Relaxed structures from a DFT study of Mg at the Σ3 (111)[1-10] symmetric tilt grain boundary in fcc Al

They can include metastable forms and reference structures, such as a clean host or a free molecule. Learned potentials proposed many of the starting structures, and made any amorphous part.

A periodic cell (Al143Mg), relaxed in r2SCAN with the first 12 atoms held:
144
Lattice="8.4739 4.8924 0 -8.4739 4.8924 0 0 0 27.7267" pbc="T T T"
Al -2.119 1.224 0
Al 0.706 1.223 0
Al -6.356 3.67 0
Al -3.531 3.669 0
Al -0.706 3.669 0
Al 2.118 3.669 0
Al 4.943 3.669 0
Al -4.943 6.116 0
Al -2.118 6.116 0
Al 0.706 6.116 0
Al 3.531 6.116 0
Al -0.706 8.562 0
Al -0.704 0.408 2.321
Al -4.941 2.856 2.32
Al -2.116 2.856 2.321
Al 0.709 2.855 2.32
Al 3.534 2.856 2.321
Al -6.352 5.302 2.321
Al -3.528 5.302 2.32
Al -0.704 5.302 2.321
Al 2.121 5.301 2.32
Al 4.946 5.301 2.321
Al -2.115 7.748 2.321
Al 0.708 7.748 2.321
Al -3.523 2.042 4.619
Al -0.698 2.044 4.62
Al 2.126 2.045 4.619
Al -7.759 4.49 4.618
Al -4.934 4.489 4.619
Al -2.111 4.489 4.618
Al 0.714 4.49 4.619
Al 3.539 4.489 4.618
Al 6.365 4.489 4.619
Al -3.522 6.936 4.619
Al -0.698 6.937 4.62
Al 2.127 6.936 4.62
Al -2.111 1.227 6.928
Al 0.715 1.227 6.927
Al -6.348 3.675 6.927
Al -3.523 3.672 6.925
Al -0.697 3.674 6.928
Al 2.124 3.675 6.925
Al 4.951 3.676 6.924
Al -4.938 6.118 6.923
Al -2.109 6.12 6.924
Al 0.714 6.12 6.928
Al 3.539 6.122 6.928
Al -0.696 8.568 6.924
Al -0.694 0.416 9.236
Al -4.936 2.852 9.237
Al -2.11 2.852 9.238
Al 0.708 2.86 9.237
Al 3.524 2.866 9.223
Al -6.346 5.305 9.24
Al -3.524 5.287 9.223
Al -0.7 5.306 9.243
Al 2.121 5.308 9.238
Al 4.951 5.303 9.243
Al -2.095 7.76 9.223
Al 0.72 7.753 9.236
Al -3.518 2.047 11.548
Al -0.693 2.046 11.549
Al 2.102 2.045 11.55
Al -7.756 4.491 11.549
Al 0.721 4.491 11.549
Al 3.529 4.519 11.55
Al 6.383 4.518 11.55
Al -0.663 6.937 11.55
Al 2.132 6.939 11.548
Al -4.946 4.467 11.55
Al -2.089 4.465 11.55
Mg -3.518 6.938 11.571
Al -2.101 1.24 13.885
Al 0.715 1.227 13.886
Al -6.347 3.674 13.886
Al -3.515 3.681 13.881
Al -0.682 3.673 13.885
Al 2.137 3.676 13.881
Al 4.959 3.703 13.909
Al -4.95 6.111 13.909
Al -2.08 6.112 13.909
Al 0.73 6.121 13.885
Al 3.546 6.133 13.884
Al -0.692 8.569 13.882
Al -3.515 2.048 16.205
Al -0.691 2.046 16.209
Al 2.13 2.048 16.209
Al -7.753 4.493 16.205
Al -4.929 4.489 16.209
Al -2.103 4.49 16.207
Al 0.723 4.493 16.205
Al 3.544 4.495 16.207
Al 6.375 4.495 16.208
Al -3.515 6.939 16.217
Al -0.687 6.942 16.208
Al 2.134 6.939 16.209
Al -0.692 0.414 18.506
Al -4.93 2.859 18.506
Al -2.107 2.859 18.506
Al 0.718 2.862 18.506
Al 3.542 2.861 18.506
Al -6.342 5.307 18.506
Al -3.519 5.305 18.506
Al -0.694 5.308 18.504
Al 2.13 5.306 18.506
Al 4.957 5.306 18.504
Al -2.105 7.754 18.505
Al 0.719 7.754 18.506
Al -2.109 1.227 20.809
Al 0.717 1.227 20.809
Al -6.346 3.676 20.809
Al -3.521 3.674 20.809
Al -0.697 3.675 20.81
Al 2.128 3.674 20.809
Al 4.952 3.674 20.808
Al -4.934 6.12 20.808
Al -2.11 6.12 20.808
Al 0.715 6.121 20.809
Al 3.541 6.12 20.81
Al -0.697 8.567 20.809
Al -3.525 2.042 23.112
Al -0.7 2.041 23.112
Al 2.125 2.042 23.113
Al -7.762 4.488 23.112
Al -4.937 4.488 23.113
Al -2.113 4.488 23.113
Al 0.712 4.487 23.112
Al 3.537 4.487 23.113
Al 6.361 4.487 23.113
Al -3.525 6.934 23.113
Al -0.701 6.934 23.113
Al 2.124 6.934 23.112
Al -0.704 0.409 25.409
Al -4.941 2.856 25.409
Al -2.116 2.855 25.409
Al 0.709 2.855 25.408
Al 3.534 2.855 25.41
Al -6.353 5.301 25.409
Al -3.528 5.302 25.41
Al -0.703 5.301 25.41
Al 2.12 5.301 25.409
Al 4.945 5.302 25.41
Al -2.117 7.747 25.41
Al 0.708 7.747 25.409

A periodic cell (Al143Mg), relaxed in r2SCAN with the first 12 atoms held:
144
Lattice="8.4739 4.8924 0 -8.4739 4.8924 0 0 0 27.7267" pbc="T T T"
Al -2.119 1.224 0
Al 0.706 1.223 0
Al -6.356 3.67 0
Al -3.531 3.669 0
Al -0.706 3.669 0
Al 2.118 3.669 0
Al 4.943 3.669 0
Al -4.943 6.116 0
Al -2.118 6.116 0
Al 0.706 6.116 0
Al 3.531 6.116 0
Al -0.706 8.562 0
Al -0.703 0.409 2.32
Al -4.94 2.857 2.321
Al -2.116 2.856 2.321
Al 0.71 2.855 2.321
Al 3.533 2.855 2.321
Al -6.353 5.302 2.32
Al -3.529 5.303 2.32
Al -0.705 5.301 2.321
Al 2.121 5.301 2.32
Al 4.944 5.301 2.321
Al -2.116 7.748 2.321
Al 0.709 7.749 2.32
Al -3.524 2.044 4.619
Al -0.698 2.044 4.618
Al 2.127 2.043 4.618
Al -7.759 4.49 4.618
Al -4.935 4.491 4.618
Al -2.112 4.491 4.618
Al 0.714 4.489 4.619
Al 3.539 4.488 4.618
Al 6.364 4.49 4.619
Al -3.522 6.936 4.619
Al -0.698 6.936 4.619
Al 2.127 6.936 4.618
Al -2.111 1.228 6.928
Al 0.712 1.229 6.925
Al -6.348 3.673 6.925
Al -3.523 3.674 6.924
Al -0.699 3.675 6.926
Al 2.126 3.675 6.924
Al 4.952 3.674 6.925
Al -4.936 6.12 6.925
Al -2.11 6.121 6.925
Al 0.714 6.121 6.928
Al 3.539 6.119 6.926
Al -0.697 8.567 6.924
Al -0.696 0.413 9.235
Al -4.936 2.854 9.227
Al -2.111 2.86 9.236
Al 0.71 2.861 9.228
Al 3.539 2.861 9.228
Al -6.352 5.303 9.228
Al -3.521 5.304 9.228
Al -0.699 5.306 9.235
Al 2.127 5.304 9.235
Al 4.951 5.304 9.235
Al -2.106 7.754 9.227
Al 0.715 7.753 9.235
Al -3.517 2.039 11.536
Al -0.698 2.05 11.536
Al 2.119 2.054 11.512
Al -7.747 4.497 11.545
Al -4.93 4.478 11.512
Al -2.111 4.497 11.547
Al 0.713 4.497 11.536
Al 3.545 4.486 11.547
Al 6.376 4.495 11.536
Al -3.503 6.948 11.513
Al -0.687 6.944 11.536
Al 2.132 6.934 11.536
Al -2.102 1.233 13.872
Al 0.688 1.243 13.872
Al -3.506 3.645 13.871
Al -0.699 3.685 13.872
Al 2.109 3.704 13.871
Al 4.986 3.703 13.871
Mg -4.927 6.125 13.869
Al -2.068 6.137 13.871
Al 0.723 6.126 13.872
Al 3.547 6.115 13.872
Al 2.126 8.537 13.872
Al -0.682 8.576 13.871
Al -3.516 2.041 16.203
Al -0.697 2.049 16.203
Al 2.12 2.054 16.225
Al -7.749 4.496 16.193
Al -4.929 4.479 16.225
Al -2.109 4.497 16.193
Al 0.715 4.497 16.203
Al 3.546 4.487 16.193
Al 6.376 4.496 16.203
Al -3.503 6.947 16.225
Al -0.686 6.944 16.203
Al 2.132 6.935 16.203
Al -0.693 0.414 18.503
Al -4.932 2.856 18.509
Al -2.107 2.862 18.502
Al 0.714 2.862 18.509
Al 3.543 2.863 18.509
Al -6.349 5.304 18.509
Al -3.517 5.306 18.509
Al -0.696 5.307 18.503
Al 2.131 5.307 18.502
Al 4.954 5.306 18.503
Al -2.104 7.755 18.51
Al 0.718 7.755 18.503
Al -2.11 1.228 20.807
Al 0.714 1.229 20.81
Al -6.347 3.674 20.81
Al -3.522 3.674 20.81
Al -0.698 3.676 20.809
Al 2.127 3.675 20.81
Al 4.952 3.675 20.81
Al -4.936 6.12 20.81
Al -2.109 6.121 20.81
Al 0.715 6.121 20.807
Al 3.54 6.12 20.809
Al -0.697 8.567 20.81
Al -3.526 2.042 23.112
Al -0.701 2.042 23.113
Al 2.124 2.042 23.113
Al -7.762 4.488 23.113
Al -4.938 4.488 23.113
Al -2.114 4.488 23.113
Al 0.712 4.487 23.112
Al 3.536 4.487 23.113
Al 6.361 4.488 23.113
Al -3.525 6.934 23.113
Al -0.701 6.935 23.112
Al 2.124 6.934 23.113
Al -0.704 0.409 25.41
Al -4.941 2.856 25.409
Al -2.116 2.855 25.41
Al 0.708 2.855 25.409
Al 3.532 2.854 25.41
Al -6.353 5.301 25.41
Al -3.53 5.302 25.41
Al -0.705 5.302 25.41
Al 2.12 5.302 25.41
Al 4.945 5.301 25.41
Al -2.117 7.747 25.409
Al 0.708 7.748 25.41

A slab (Al143Mg), relaxed in r2SCAN with the first 12 atoms held:
144
Lattice="8.4739 4.8924 0 -8.4739 4.8924 0 0 0 38.86" pbc="T T F"
Al -2.118 1.223 20.611
Al 0.707 1.223 20.611
Al -6.355 3.669 20.611
Al -3.53 3.669 20.611
Al -0.706 3.669 20.611
Al 2.119 3.669 20.611
Al 4.944 3.669 20.611
Al -4.943 6.115 20.611
Al -2.118 6.115 20.611
Al 0.707 6.115 20.611
Al 3.531 6.115 20.611
Al -0.706 8.561 20.611
Al -2.115 1.224 6.689
Al 0.709 1.224 6.69
Al -6.352 3.671 6.69
Al -3.527 3.671 6.69
Al -0.703 3.671 6.69
Al 2.122 3.671 6.69
Al 4.946 3.671 6.692
Al -4.94 6.117 6.692
Al -2.115 6.117 6.692
Al 0.709 6.117 6.689
Al 3.534 6.117 6.69
Al -0.702 8.563 6.69
Al -3.528 2.04 9.027
Al -0.703 2.04 9.026
Al 2.121 2.04 9.027
Al -7.765 4.486 9.027
Al -4.94 4.486 9.027
Al -2.115 4.486 9.027
Al 0.709 4.486 9.027
Al 3.534 4.486 9.027
Al 6.359 4.486 9.027
Al -3.528 6.932 9.028
Al -0.703 6.933 9.027
Al 2.121 6.932 9.026
Al -2.12 2.853 11.339
Al 0.705 2.852 11.339
Al 3.529 2.853 11.339
Al -6.357 5.299 11.339
Al -3.532 5.299 11.339
Al -0.708 5.299 11.339
Al 2.117 5.299 11.339
Al 4.942 5.299 11.339
Al 7.767 5.299 11.339
Al -2.12 7.745 11.339
Al 0.705 7.745 11.339
Al 3.529 7.745 11.339
Al -2.118 1.222 13.663
Al 0.707 1.223 13.664
Al -6.355 3.669 13.664
Al -3.531 3.669 13.663
Al -0.706 3.669 13.663
Al 2.119 3.669 13.663
Al 4.944 3.669 13.663
Al -4.943 6.115 13.663
Al -2.118 6.115 13.663
Al 0.706 6.115 13.663
Al 3.531 6.115 13.663
Al -0.706 8.561 13.664
Al -3.526 2.04 15.981
Al -0.702 2.04 15.981
Al 2.122 2.04 15.982
Al -7.763 4.487 15.982
Al -4.939 4.486 15.982
Al -2.114 4.486 15.982
Al 0.71 4.487 15.981
Al 3.535 4.487 15.982
Al 6.36 4.486 15.982
Al -3.527 6.933 15.981
Al -0.702 6.933 15.982
Al 2.123 6.933 15.981
Al -2.121 2.851 18.286
Al 0.703 2.852 18.286
Al 3.527 2.851 18.286
Al -6.359 5.297 18.286
Al -3.535 5.297 18.286
Al -0.709 5.298 18.287
Al 2.115 5.298 18.286
Al 4.941 5.297 18.287
Al 7.765 5.298 18.286
Al -2.121 7.744 18.285
Al 0.703 7.744 18.286
Al 3.528 7.744 18.287
Al -0.701 0.41 22.939
Al -4.939 2.856 22.939
Al -2.114 2.856 22.939
Al 0.711 2.856 22.939
Al 3.535 2.856 22.941
Al -6.35 5.303 22.942
Al -3.526 5.302 22.941
Al -0.702 5.303 22.94
Al 2.123 5.302 22.939
Al 4.948 5.302 22.94
Al -2.112 7.749 22.94
Al 0.711 7.749 22.939
Al -3.528 2.041 25.247
Al -0.704 2.04 25.247
Al 2.122 2.04 25.25
Al -7.767 4.484 25.244
Al -4.94 4.486 25.25
Al -2.116 4.486 25.248
Al 0.71 4.485 25.247
Al 3.534 4.486 25.248
Al 6.356 4.485 25.249
Al -0.705 6.931 25.249
Al 2.121 6.931 25.247
Al -3.529 6.931 25.25
Al -2.117 1.226 27.567
Al 0.708 1.222 27.567
Al -6.355 3.671 27.567
Al -3.528 3.678 27.576
Al -0.702 3.671 27.567
Al 2.128 3.667 27.577
Al 4.946 3.67 27.576
Al -4.941 6.116 27.574
Al -2.117 6.117 27.576
Al 0.71 6.115 27.567
Al 3.534 6.118 27.567
Al -0.709 8.559 27.576
Al -0.707 0.409 29.871
Al 3.543 2.849 29.905
Al -4.942 2.858 29.872
Al -2.113 2.859 29.872
Al 0.711 2.852 29.872
Al -6.355 5.3 29.88
Al -3.528 5.312 29.905
Al -0.701 5.3 29.881
Al 2.126 5.301 29.872
Al 4.946 5.304 29.881
Al -2.125 7.742 29.907
Al 0.707 7.744 29.871
Al -3.526 2.044 32.196
Al -0.703 2.04 32.219
Al 2.078 2.033 32.215
Al -7.768 4.484 32.196
Al -4.968 4.451 32.215
Al -2.087 4.451 32.217
Al 0.714 4.485 32.196
Al 3.518 4.528 32.217
Al 6.376 4.527 32.216
Al -0.659 6.927 32.216
Al 2.122 6.932 32.219
Mg -3.527 6.932 32.51

A slab (Al143Mg), relaxed in r2SCAN with the first 12 atoms held:
144
Lattice="8.4739 4.8924 0 -8.4739 4.8924 0 0 0 38.86" pbc="T T F"
Al -2.118 1.223 20.611
Al 0.707 1.223 20.611
Al -6.355 3.669 20.611
Al -3.53 3.669 20.611
Al -0.706 3.669 20.611
Al 2.119 3.669 20.611
Al 4.944 3.669 20.611
Al -4.943 6.115 20.611
Al -2.118 6.115 20.611
Al 0.707 6.115 20.611
Al 3.531 6.115 20.611
Al -0.706 8.561 20.611
Al 2.156 3.65 6.623
Al -0.731 3.65 6.622
Al 0.712 6.152 6.623
Al 0.713 1.224 6.669
Al -6.346 3.68 6.67
Al -3.534 3.665 6.668
Al 4.96 3.666 6.67
Al -4.929 6.108 6.668
Al -2.109 6.114 6.669
Al 3.537 6.115 6.669
Al 6.353 6.109 6.668
Al -0.702 8.571 6.668
Al -0.718 2.015 9.005
Al 2.143 2.015 9.004
Al -7.761 4.49 9.016
Al -4.937 4.484 9.014
Al -2.141 4.481 9.005
Mg 0.712 4.484 8.981
Al 3.565 4.483 9.007
Al 6.361 4.486 9.014
Al -3.52 6.929 9.016
Al 4.945 6.928 9.017
Al -0.711 6.959 9.005
Al 2.137 6.957 9.007
Al 0.712 2.839 11.347
Al -4.936 2.857 11.338
Al -2.113 2.854 11.325
Al 3.533 2.855 11.325
Al -6.35 5.296 11.336
Al -3.531 5.301 11.337
Al -0.714 5.308 11.348
Al 2.136 5.308 11.349
Al 4.952 5.301 11.338
Al 7.771 5.295 11.337
Al -2.117 7.749 11.337
Al 0.711 7.744 11.325
Al -2.114 1.225 13.661
Al 0.711 1.223 13.664
Al -6.351 3.672 13.661
Al -3.525 3.67 13.661
Al -0.704 3.669 13.662
Al 2.126 3.67 13.662
Al 4.949 3.669 13.661
Al -4.936 6.117 13.662
Al -2.115 6.118 13.665
Al 0.712 6.12 13.662
Al 3.538 6.118 13.664
Al -0.7 8.564 13.662
Al -3.522 2.042 15.982
Al -0.698 2.041 15.981
Al 2.126 2.041 15.981
Al -7.759 4.486 15.981
Al -4.935 4.488 15.978
Al -2.111 4.488 15.981
Al 0.715 4.488 15.978
Al 3.54 4.489 15.982
Al 6.363 4.488 15.978
Al -3.524 6.935 15.981
Al -0.699 6.935 15.981
Al 2.128 6.934 15.982
Al -4.943 2.854 18.286
Al -2.118 2.853 18.285
Al 0.706 2.852 18.286
Al 3.53 2.853 18.286
Al -6.355 5.298 18.285
Al -3.532 5.3 18.286
Al -0.707 5.3 18.286
Al 2.119 5.299 18.286
Al 4.944 5.299 18.286
Al 7.768 5.298 18.286
Al -2.119 7.746 18.285
Al 0.706 7.745 18.286
Al -0.703 0.41 22.939
Al -4.94 2.856 22.939
Al -2.115 2.856 22.939
Al 0.709 2.856 22.939
Al 3.534 2.856 22.939
Al -6.352 5.302 22.939
Al -3.527 5.301 22.939
Al -0.703 5.301 22.939
Al 2.122 5.302 22.94
Al 4.946 5.302 22.939
Al -2.115 7.748 22.939
Al 0.71 7.748 22.939
Al -3.53 2.039 25.246
Al -0.706 2.039 25.247
Al 2.119 2.039 25.247
Al -7.767 4.485 25.247
Al -4.943 4.485 25.246
Al -2.118 4.485 25.247
Al 0.707 4.485 25.248
Al 3.531 4.486 25.247
Al 6.356 4.486 25.246
Al -3.53 6.931 25.247
Al -0.706 6.931 25.247
Al 2.119 6.931 25.247
Al -2.117 1.224 27.57
Al 0.707 1.224 27.57
Al -6.354 3.67 27.57
Al -3.53 3.67 27.57
Al -0.706 3.67 27.571
Al 2.12 3.67 27.571
Al 4.944 3.671 27.57
Al -4.942 6.116 27.57
Al -2.117 6.117 27.57
Al 0.707 6.117 27.571
Al 3.532 6.117 27.57
Al -0.705 8.563 27.57
Al -0.703 0.41 29.881
Al -4.939 2.856 29.881
Al -2.115 2.856 29.881
Al 0.71 2.856 29.881
Al 3.535 2.856 29.881
Al -6.352 5.303 29.882
Al -3.527 5.302 29.881
Al -0.703 5.303 29.881
Al 2.123 5.303 29.88
Al 4.947 5.303 29.881
Al -2.115 7.749 29.882
Al 0.71 7.749 29.881
Al -3.525 2.042 32.218
Al -0.701 2.042 32.217
Al 2.124 2.042 32.217
Al -7.762 4.488 32.218
Al -4.937 4.488 32.218
Al -2.113 4.488 32.217
Al 0.712 4.488 32.215
Al 3.537 4.489 32.217
Al 6.361 4.489 32.218
Al -3.525 6.934 32.218
Al -0.701 6.935 32.217
Al 2.124 6.935 32.217
